Relaxed structures from a DFT study of Si on C's site at the Si core of the Lomer edge dislocation in SiC (F-43m)

They can include metastable forms and reference structures, such as a clean host or a free molecule. Learned potentials proposed many of the starting structures, and made any amorphous part.

The defect in the dipole's cell (C279Si281, charge -2), relaxed in r2SCAN:
560
Lattice="15.3561 -15.482 -1.5404 15.3562 15.482 1.5401 0 0 12.3218" pbc="T T T"
Si 15.307 -13.822 0
C 13.912 -12.651 0
C 16.96 -12.726 0.001
Si 15.748 -9.395 0.001
Si 18.827 -9.44 0.003
Si 12.738 -9.318 0
Si 9.728 -9.206 0
C 14.276 -8.264 0.001
C 17.313 -8.305 0.002
C 20.423 -8.34 0.009
C 8.186 -8.193 0
C 11.269 -8.206 0
Si 6.649 -5.159 0
Si 9.729 -5.158 0
Si 12.742 -5.069 0
Si 15.743 -4.991 0.001
Si 18.827 -4.95 0.002
Si 21.967 -4.885 0.001
Si 25.115 -4.883 0
C 8.188 -4.175 -0.001
C 5.177 -4.057 0
C 11.2 -4.058 -0.001
C 14.176 -3.913 0.002
C 17.224 -3.863 0.001
C 20.344 -3.793 0.001
C 26.743 -3.79 0
C 23.542 -3.693 0.001
Si 7.027 -1.031 0.003
Si 9.355 -1.031 0.002
Si 4.134 -0.706 0.018
Si 12.249 -0.706 0.017
Si 1.105 -0.589 0.001
Si 15.275 -0.59 0.001
Si 18.366 -0.522 0.001
Si 28.721 -0.518 0
Si 21.552 -0.371 0.001
Si 25.53 -0.369 0
C 5.801 0.317 0.033
C 15.062 -14.906 1.541
Si 14.073 -11.563 1.541
Si 17.122 -11.631 1.541
C 18.757 -10.561 1.542
C 15.663 -10.489 1.541
C 12.676 -10.374 1.54
Si 8.187 -7.181 1.54
Si 11.274 -7.185 1.54
Si 14.291 -7.194 1.541
Si 17.329 -7.19 1.542
Si 20.432 -7.192 1.545
Si 23.542 -7.199 1.543
C 6.64 -6.175 1.54
C 9.735 -6.175 1.54
C 12.779 -6.118 1.54
C 15.792 -6.085 1.542
C 18.867 -6.072 1.543
C 21.988 -6.034 1.543
Si 8.19 -3.174 1.541
Si 5.247 -3.017 1.542
Si 11.133 -3.017 1.541
Si 14.06 -2.831 1.546
Si 17.107 -2.758 1.542
Si 20.259 -2.665 1.542
Si 26.824 -2.665 1.54
Si 23.538 -2.535 1.541
C 6.772 -2.05 1.541
C 9.607 -2.05 1.54
C 15.481 -1.677 1.542
C 18.572 -1.615 1.541
C 28.52 -1.612 1.54
C 21.778 -1.482 1.541
C 25.311 -1.479 1.54
Si 6.206 1.427 1.543
Si 10.179 1.424 1.542
Si 3.034 1.592 1.54
Si 13.345 1.59 1.538
Si 16.423 1.658 1.54
Si 19.437 1.756 1.54
Si 27.645 1.758 1.54
Si 22.252 2.083 1.541
Si 24.83 2.084 1.54
C 4.765 2.653 1.542
C 11.613 2.655 1.539
C 14.772 2.758 1.539
C 17.818 2.831 1.54
C 20.701 3.049 1.541
C 26.384 3.049 1.54
C 23.542 3.322 1.541
Si 12.903 6.041 1.54
Si 15.981 6.085 1.54
Si 18.991 6.162 1.541
Si 22 6.275 1.541
C 8.187 7.117 1.545
C 11.307 7.144 1.547
C 14.418 7.18 1.54
C 17.454 7.219 1.54
C 20.46 7.276 1.541
Si 18.993 10.411 1.54
Si 12.904 10.533 1.54
Si 15.991 10.49 1.541
C 14.51 11.622 1.54
C 17.558 11.571 1.542
C 3.909 -1.778 1.552
C 12.471 -1.778 1.551
C 8.185 2.422 1.599
Si 6.607 5.967 1.555
Si 9.768 5.966 1.554
Si 15.312 -13.821 3.081
C 13.915 -12.651 3.081
C 16.967 -12.726 3.081
Si 15.75 -9.396 3.081
Si 18.83 -9.441 3.081
Si 12.738 -9.318 3.08
Si 9.728 -9.207 3.08
C 14.277 -8.265 3.08
C 17.315 -8.306 3.081
C 20.43 -8.349 3.081
C 8.186 -8.194 3.08
C 11.27 -8.207 3.08
Si 6.649 -5.161 3.081
Si 9.729 -5.16 3.081
Si 12.741 -5.071 3.081
Si 15.742 -4.992 3.083
Si 18.825 -4.948 3.082
Si 21.966 -4.883 3.081
Si 25.116 -4.882 3.08
C 8.188 -4.177 3.081
C 5.177 -4.06 3.082
C 11.2 -4.06 3.081
C 14.175 -3.914 3.084
C 17.222 -3.861 3.082
C 20.343 -3.791 3.082
C 26.744 -3.788 3.08
C 23.542 -3.692 3.081
Si 7.039 -1.037 3.08
Si 9.343 -1.036 3.08
Si 4.169 -0.684 3.083
Si 12.215 -0.683 3.082
Si 1.118 -0.586 3.08
Si 15.262 -0.587 3.081
Si 18.361 -0.521 3.081
Si 28.727 -0.517 3.08
Si 21.551 -0.371 3.081
Si 25.531 -0.369 3.081
C 5.887 0.37 3.085
C 10.493 0.37 3.083
C 2.792 0.511 3.082
C 13.588 0.511 3.079
C 16.672 0.575 3.08
C 19.763 0.674 3.08
C 27.325 0.675 3.081
C 22.723 1.068 3.081
C 24.361 1.069 3.081
Si 8.187 3.58 3.108
Si 4.906 3.765 3.083
Si 11.471 3.766 3.08
Si 14.608 3.851 3.079
Si 17.655 3.916 3.08
Si 20.606 4.098 3.081
Si 26.477 4.1 3.08
Si 23.541 4.286 3.081
C 6.591 4.787 3.085
C 9.782 4.787 3.084
C 12.973 4.924 3.079
C 16.067 4.995 3.079
C 19.053 5.109 3.081
C 22.012 5.27 3.081
C 25.072 5.27 3.08
Si 11.297 8.289 3.083
Si 14.402 8.291 3.08
Si 17.441 8.287 3.08
Si 20.457 8.296 3.081
C 9.742 9.45 3.082
C 12.864 9.413 3.082
C 15.94 9.399 3.081
C 18.952 9.365 3.081
Si 14.626 12.723 3.081
Si 17.676 12.65 3.086
C 16.256 13.807 3.082
C 15.062 -14.906 4.621
Si 14.073 -11.563 4.621
Si 17.122 -11.631 4.621
C 18.757 -10.561 4.622
C 15.662 -10.489 4.621
C 12.676 -10.373 4.621
Si 8.187 -7.182 4.621
Si 11.274 -7.186 4.621
Si 14.291 -7.195 4.621
Si 17.329 -7.191 4.621
Si 20.432 -7.192 4.618
Si 23.542 -7.199 4.618
C 6.64 -6.176 4.621
C 9.735 -6.177 4.621
C 12.779 -6.12 4.621
C 15.793 -6.087 4.621
C 18.867 -6.073 4.62
C 21.988 -6.034 4.62
Si 8.19 -3.173 4.621
Si 5.25 -3.016 4.621
Si 11.131 -3.016 4.62
Si 14.053 -2.825 4.621
Si 17.104 -2.758 4.622
Si 20.258 -2.664 4.622
Si 26.826 -2.665 4.62
Si 23.538 -2.535 4.621
C 6.772 -2.049 4.621
C 9.607 -2.049 4.62
C 3.924 -1.764 4.621
C 12.457 -1.765 4.62
C 15.475 -1.674 4.621
C 18.569 -1.614 4.622
C 28.523 -1.611 4.621
C 21.777 -1.481 4.622
C 25.312 -1.479 4.621
Si 6.233 1.435 4.621
Si 10.151 1.432 4.62
Si 3.046 1.596 4.621
Si 13.333 1.595 4.62
Si 16.418 1.66 4.621
Si 19.435 1.757 4.621
Si 27.647 1.759 4.621
Si 22.251 2.083 4.622
Si 24.83 2.085 4.621
C 8.185 2.407 4.62
C 4.776 2.653 4.622
C 11.601 2.656 4.618
C 14.765 2.758 4.619
C 17.815 2.831 4.62
C 20.7 3.048 4.622
C 26.385 3.049 4.621
C 23.542 3.322 4.621
Si 6.619 5.949 4.621
Si 9.755 5.948 4.62
Si 12.9 6.039 4.619
Si 15.979 6.084 4.62
Si 18.99 6.162 4.621
Si 22 6.275 4.621
C 8.187 7.113 4.62
C 11.3 7.135 4.62
C 14.415 7.179 4.619
C 17.453 7.219 4.62
C 20.459 7.275 4.621
Si 18.993 10.41 4.622
Si 12.906 10.535 4.62
Si 15.991 10.489 4.622
C 14.512 11.623 4.621
C 17.559 11.569 4.624
Si 8.187 3.58 6.133
Si 15.307 -13.822 6.162
C 13.912 -12.651 6.161
C 16.96 -12.726 6.162
Si 15.748 -9.396 6.161
Si 18.827 -9.44 6.16
Si 12.737 -9.318 6.161
Si 9.728 -9.206 6.161
C 14.276 -8.264 6.161
C 17.313 -8.305 6.161
C 20.423 -8.341 6.154
C 8.186 -8.194 6.161
C 11.269 -8.207 6.161
Si 6.649 -5.161 6.16
Si 9.729 -5.16 6.16
Si 12.741 -5.071 6.16
Si 15.743 -4.992 6.16
Si 18.826 -4.95 6.161
Si 21.966 -4.885 6.161
Si 25.115 -4.884 6.16
C 8.188 -4.177 6.16
C 5.177 -4.06 6.16
C 11.2 -4.06 6.16
C 14.176 -3.915 6.158
C 17.223 -3.863 6.161
C 20.343 -3.793 6.162
C 26.744 -3.79 6.16
C 23.542 -3.693 6.161
Si 7.039 -1.037 6.161
Si 9.343 -1.037 6.16
Si 4.169 -0.683 6.159
Si 12.215 -0.683 6.158
Si 1.118 -0.586 6.161
Si 15.262 -0.587 6.161
Si 18.361 -0.521 6.162
Si 28.727 -0.518 6.161
Si 21.551 -0.371 6.162
Si 25.531 -0.369 6.161
C 5.887 0.37 6.158
C 10.493 0.37 6.156
C 2.792 0.511 6.161
C 13.588 0.511 6.159
C 16.672 0.575 6.16
C 19.763 0.674 6.161
C 27.325 0.675 6.161
C 22.723 1.068 6.162
C 24.361 1.069 6.161
Si 4.906 3.765 6.16
Si 11.471 3.766 6.158
Si 14.608 3.851 6.16
Si 17.655 3.916 6.16
Si 20.606 4.098 6.162
Si 26.477 4.1 6.161
Si 23.541 4.287 6.161
C 6.59 4.788 6.157
C 9.781 4.787 6.155
C 12.972 4.923 6.159
C 16.067 4.995 6.16
C 19.053 5.109 6.161
C 22.012 5.27 6.161
C 25.072 5.27 6.161
Si 11.297 8.289 6.156
Si 14.401 8.29 6.159
Si 17.44 8.286 6.16
Si 20.457 8.295 6.161
C 9.742 9.449 6.159
C 12.864 9.413 6.158
C 15.939 9.398 6.16
C 18.952 9.363 6.161
Si 14.629 12.724 6.161
Si 17.683 12.656 6.161
C 16.262 13.81 6.161
C 8.182 2.422 7.641
C 15.051 -14.909 7.701
Si 14.069 -11.563 7.702
Si 17.114 -11.631 7.702
C 18.751 -10.559 7.702
C 15.658 -10.488 7.701
C 12.674 -10.373 7.701
Si 8.188 -7.181 7.702
Si 11.274 -7.185 7.701
Si 14.29 -7.194 7.701
Si 17.329 -7.191 7.702
Si 20.434 -7.196 7.701
Si 23.542 -7.201 7.699
C 6.64 -6.175 7.702
C 9.735 -6.175 7.701
C 12.779 -6.118 7.701
C 15.792 -6.085 7.701
C 18.868 -6.075 7.702
C 21.988 -6.037 7.701
Si 8.19 -3.174 7.7
Si 5.247 -3.017 7.7
Si 11.134 -3.017 7.699
Si 14.06 -2.831 7.696
Si 17.107 -2.759 7.702
Si 20.259 -2.666 7.702
Si 26.824 -2.666 7.7
Si 23.538 -2.536 7.702
C 6.772 -2.05 7.7
C 9.607 -2.051 7.7
C 3.909 -1.778 7.69
C 12.472 -1.779 7.689
C 15.482 -1.677 7.7
C 18.572 -1.615 7.702
C 28.52 -1.612 7.701
C 21.778 -1.482 7.702
C 25.311 -1.48 7.701
Si 6.206 1.427 7.698
Si 10.18 1.423 7.698
Si 3.034 1.592 7.703
Si 13.345 1.59 7.701
Si 16.423 1.658 7.702
Si 19.437 1.756 7.702
Si 27.645 1.758 7.701
Si 22.252 2.083 7.702
Si 24.83 2.085 7.701
C 4.765 2.653 7.701
C 11.612 2.655 7.698
C 14.772 2.758 7.7
C 17.818 2.831 7.7
C 20.701 3.049 7.702
C 26.384 3.049 7.701
C 23.542 3.322 7.702
Si 6.607 5.967 7.687
Si 9.767 5.966 7.686
Si 12.903 6.041 7.698
Si 15.981 6.085 7.7
Si 18.991 6.162 7.701
Si 22 6.275 7.702
C 8.187 7.117 7.696
C 11.307 7.144 7.692
C 14.417 7.18 7.699
C 17.454 7.219 7.701
C 20.46 7.276 7.702
Si 18.993 10.409 7.701
Si 12.904 10.533 7.7
Si 15.991 10.489 7.699
C 14.511 11.622 7.7
C 17.558 11.569 7.698
Si 8.188 3.7 9.095
Si 15.294 -13.822 9.242
C 13.903 -12.651 9.242
C 16.935 -12.726 9.242
Si 15.748 -9.395 9.242
Si 18.827 -9.441 9.242
Si 12.737 -9.318 9.242
Si 9.728 -9.206 9.242
C 14.276 -8.264 9.242
C 17.313 -8.305 9.242
C 20.428 -8.349 9.242
C 8.186 -8.193 9.242
C 11.269 -8.206 9.242
Si 6.649 -5.159 9.242
Si 9.729 -5.158 9.242
Si 12.742 -5.069 9.241
Si 15.743 -4.992 9.242
Si 18.827 -4.951 9.242
Si 21.967 -4.886 9.242
Si 25.115 -4.884 9.241
C 8.188 -4.175 9.242
C 5.177 -4.057 9.242
C 11.2 -4.058 9.241
C 14.176 -3.913 9.24
C 17.224 -3.863 9.242
C 20.344 -3.793 9.242
C 26.743 -3.79 9.241
C 23.542 -3.694 9.242
Si 7.027 -1.031 9.238
Si 9.356 -1.031 9.238
Si 4.134 -0.706 9.224
Si 12.249 -0.706 9.224
Si 1.105 -0.589 9.241
Si 15.275 -0.59 9.241
Si 18.366 -0.522 9.242
Si 28.721 -0.518 9.241
Si 21.552 -0.372 9.242
Si 25.53 -0.369 9.241
C 5.801 0.317 9.21
C 10.579 0.316 9.209
C 2.767 0.502 9.24
C 13.613 0.503 9.238
C 16.684 0.572 9.241
C 19.768 0.673 9.241
C 27.32 0.675 9.242
C 22.724 1.068 9.242
C 24.361 1.069 9.242
Si 4.891 3.76 9.24
Si 11.485 3.761 9.237
Si 14.617 3.85 9.24
Si 17.659 3.916 9.241
Si 20.607 4.098 9.242
Si 26.475 4.1 9.241
Si 23.541 4.287 9.242
C 6.567 4.821 9.219
C 9.805 4.821 9.217
C 12.979 4.925 9.239
C 16.071 4.996 9.24
C 19.055 5.109 9.242
C 22.012 5.271 9.242
C 25.071 5.271 9.242
Si 11.295 8.286 9.239
Si 14.402 8.29 9.24
Si 17.441 8.286 9.241
Si 20.457 8.296 9.242
C 9.742 9.447 9.24
C 12.863 9.41 9.24
C 15.94 9.399 9.24
C 18.952 9.365 9.242
Si 14.626 12.722 9.24
Si 17.676 12.65 9.236
C 16.256 13.807 9.24
C 15.051 -14.909 10.782
Si 14.069 -11.563 10.782
Si 17.114 -11.631 10.782
C 18.751 -10.559 10.784
C 15.658 -10.488 10.783
C 12.674 -10.373 10.782
Si 8.188 -7.181 10.782
Si 11.274 -7.184 10.782
Si 14.291 -7.194 10.782
Si 17.329 -7.191 10.783
Si 20.434 -7.196 10.784
Si 23.542 -7.201 10.783
C 6.64 -6.174 10.782
C 9.735 -6.175 10.782
C 12.779 -6.118 10.782
C 15.792 -6.085 10.782
C 18.869 -6.075 10.783
C 21.988 -6.036 10.783
Si 8.19 -3.17 10.782
Si 5.247 -3.013 10.782
Si 11.134 -3.012 10.781
Si 14.06 -2.829 10.782
Si 17.108 -2.76 10.783
Si 20.26 -2.666 10.783
Si 26.823 -2.666 10.781
Si 23.538 -2.536 10.782
C 6.774 -2.043 10.781
C 9.605 -2.044 10.781
C 3.91 -1.772 10.782
C 12.471 -1.773 10.781
C 15.484 -1.678 10.782
C 18.574 -1.616 10.782
C 28.518 -1.612 10.781
C 21.779 -1.482 10.782
C 25.31 -1.48 10.782
Si 6.012 1.317 10.782
Si 10.371 1.316 10.78
Si 2.996 1.59 10.782
Si 13.384 1.589 10.78
Si 16.436 1.658 10.781
Si 19.442 1.756 10.782
Si 27.641 1.758 10.782
Si 22.253 2.083 10.782
Si 24.829 2.085 10.782
Si 8.191 2.207 10.781
C 4.695 2.645 10.783
C 11.682 2.647 10.78
C 14.797 2.758 10.78
C 17.827 2.831 10.781
C 20.703 3.049 10.782
C 26.381 3.05 10.781
C 23.542 3.322 10.782
Si 6.618 5.956 10.782
Si 9.756 5.954 10.781
Si 12.903 6.039 10.78
Si 15.982 6.085 10.781
Si 18.991 6.162 10.782
Si 22.001 6.275 10.782
C 8.187 7.114 10.781
C 11.302 7.135 10.78
C 14.417 7.18 10.78
C 17.454 7.22 10.782
C 20.46 7.276 10.782
Si 18.993 10.411 10.782
Si 12.903 10.532 10.781
Si 15.991 10.49 10.781
C 14.51 11.621 10.781
C 17.558 11.571 10.78
C 2.767 0.502 12.324
C 13.613 0.503 12.322
C 16.684 0.573 12.321
C 19.768 0.673 12.322
C 27.32 0.675 12.322
C 22.724 1.068 12.323
C 24.361 1.069 12.322
Si 4.891 3.76 12.326
Si 11.486 3.761 12.323
Si 14.617 3.85 12.32
Si 17.659 3.916 12.321
Si 20.607 4.098 12.322
Si 26.475 4.1 12.322
Si 23.541 4.287 12.322
C 6.568 4.821 12.345
C 9.806 4.821 12.344
C 12.979 4.925 12.321
C 16.071 4.996 12.321
C 19.055 5.11 12.322
C 22.012 5.271 12.322
C 25.071 5.271 12.322
Si 11.295 8.286 12.322
Si 14.402 8.29 12.321
Si 17.441 8.287 12.322
Si 20.457 8.297 12.322
C 9.742 9.447 12.322
C 12.862 9.41 12.321
C 15.94 9.399 12.322
C 18.952 9.365 12.322
Si 14.624 12.722 12.321
Si 17.676 12.652 12.322
C 16.253 13.806 12.322
C 10.578 0.317 12.352
Si 8.188 3.699 12.467
